Relaxed crystal structures

Nb3SeBr7 (P3m1), relaxed in r2SCAN+D4:
{"group": "P3m1", "cell": {"a": 7.156, "c": 6.525}, "sites": [["Nb", "3d", 0.1354, 0.8646, 0], ["Se", "1a", 0, 0, 0.2876], ["Br", "1b", "1/3", "2/3", 0.7828], ["Br", "3d", 0.5011, 0.4989, 0.2196], ["Br", "3d", 0.8314, 0.1686, 0.7413]]}

Nb3SeI7 (P3m1), relaxed in r2SCAN+D4:
{"group": "P3m1", "cell": {"a": 7.647, "c": 6.898}, "sites": [["Nb", "3d", 0.1303, 0.8697, 0], ["Se", "1a", 0, 0, 0.2688], ["I", "1b", "1/3", "2/3", 0.7882], ["I", "3d", 0.5017, 0.4983, 0.2261], ["I", "3d", 0.8316, 0.1684, 0.7321]]}

NbSeBr (P63mc), relaxed in r2SCAN+D4:
{"group": "P6_3mc", "cell": {"a": 3.418, "c": 13.448}, "sites": [["Nb", "2b", "1/3", "2/3", 0.25], ["Se", "2b", "2/3", "1/3", 0.3738], ["Br", "2b", "2/3", "1/3", 0.1174]]}

NbSeCl (P-3m1), relaxed in r2SCAN+D4:
{"group": "P-3m1", "cell": {"a": 3.341, "c": 13.142}, "sites": [["Nb", "2d", "1/3", "2/3", 0.245], ["Se", "2d", "2/3", "1/3", 0.3741], ["Cl", "2d", "2/3", "1/3", 0.119]]}

TaNbSe2Cl2 (P3m1), relaxed in r2SCAN+D4:
{"group": "P3m1", "cell": {"a": 3.328, "c": 13.169}, "sites": [["Nb", "1b", "1/3", "2/3", 0.245], ["Se", "1c", "2/3", "1/3", 0.3741], ["Cl", "1c", "2/3", "1/3", 0.1189], ["Ta", "1c", "2/3", "1/3", 0.7545], ["Se", "1b", "1/3", "2/3", 0.6264], ["Cl", "1b", "1/3", "2/3", 0.8809]]}

Nb2SeSCl2 (P3m1), relaxed in r2SCAN+D4:
{"group": "P3m1", "cell": {"a": 3.307, "c": 12.962}, "sites": [["Nb", "1b", "1/3", "2/3", 0.2502], ["Se", "1c", "2/3", "1/3", 0.382], ["Cl", "1c", "2/3", "1/3", 0.1213], ["Nb", "1c", "2/3", "1/3", 0.7502], ["S", "1b", "1/3", "2/3", 0.6308], ["Cl", "1b", "1/3", "2/3", 0.8794]]}

NbSCl (P-3m1), relaxed in r2SCAN+D4:
{"group": "P-3m1", "cell": {"a": 3.275, "c": 12.789}, "sites": [["Nb", "2d", "1/3", "2/3", 0.245], ["S", "2d", "1/3", "2/3", 0.8769], ["Cl", "2d", "1/3", "2/3", 0.623]]}

NbSeCl (P63mc), relaxed in r2SCAN+D4:
{"group": "P6_3mc", "cell": {"a": 3.342, "c": 13.18}, "sites": [["Nb", "2b", "1/3", "2/3", 0.25], ["Se", "2b", "2/3", "1/3", 0.3786], ["Cl", "2b", "2/3", "1/3", 0.1251]]}

NbSeCl (P-3m1), relaxed in r2SCAN+rVV10:
{"group": "P-3m1", "cell": {"a": 3.336, "c": 12.989}, "sites": [["Nb", "2d", "1/3", "2/3", 0.2446], ["Se", "2d", "2/3", "1/3", 0.3754], ["Cl", "2d", "2/3", "1/3", 0.1171]]}

Nb2TeSeCl2 (P3m1), relaxed in r2SCAN+D4:
{"group": "P3m1", "cell": {"a": 3.401, "c": 13.545}, "sites": [["Nb", "1b", "1/3", "2/3", 0.25], ["Se", "1c", "2/3", "1/3", 0.3736], ["Cl", "1c", "2/3", "1/3", 0.1297], ["Nb", "1c", "2/3", "1/3", 0.7328], ["Te", "1b", "1/3", "2/3", 0.8742], ["Cl", "1b", "1/3", "2/3", 0.6132]]}

LiNbSe2 (P63/mmc), relaxed in r2SCAN+D4:
{"group": "P6_3/mmc", "cell": {"a": 3.513, "c": 13.479}, "sites": [["Li", "2a", 0, 0, 0], ["Nb", "2b", 0, 0, 0.25], ["Se", "4f", "1/3", "2/3", 0.127]]}

NbSeCl (R3m), relaxed in r2SCAN+D4:
{"group": "R3m", "cell": {"a": 7.122, "c": 18.353}, "sites": [["Nb", "3a", 0, 0, 0.1097], ["Nb", "9b", 0.1332, 0.8668, 0.9613], ["Se", "3a", 0, 0, 0.8575], ["Se", "9b", 0.8215, 0.1785, 0.0474], ["Cl", "3a", 0, 0, 0.3591], ["Cl", "9b", 0.1562, 0.8438, 0.2115]]}

NbSeCl (C2/m), relaxed in r2SCAN+D4:
{"group": "C2/m", "cell": {"a": 13.972, "b": 3.343, "c": 5.715, "beta": 99.34}, "sites": [["Nb", "4i", 0.0002, 0, 0.2467], ["Se", "4i", 0.6137, 0, 0.0444], ["Cl", "4i", 0.1433, 0, 0.5575]]}

NbSeCl (C2/m), relaxed in r2SCAN+D4:
{"group": "C2/m", "cell": {"a": 13.995, "b": 3.343, "c": 6.111, "beta": 110.04}, "sites": [["Nb", "4i", 0.2542, 0, 0.1944], ["Se", "4i", 0.8939, 0, 0.192], ["Cl", "4i", 0.3513, 0, 0.6597]]}
